Relaxed crystal structures

VFeSb (P63/mmc), relaxed in OFR2:
{"group": "P6_3/mmc", "cell": {"a": 4.345, "c": 5.274}, "sites": [["V", "2a", 0, 0, 0], ["Fe", "2c", "1/3", "2/3", 0.25], ["Sb", "2d", "1/3", "2/3", 0.75]]}
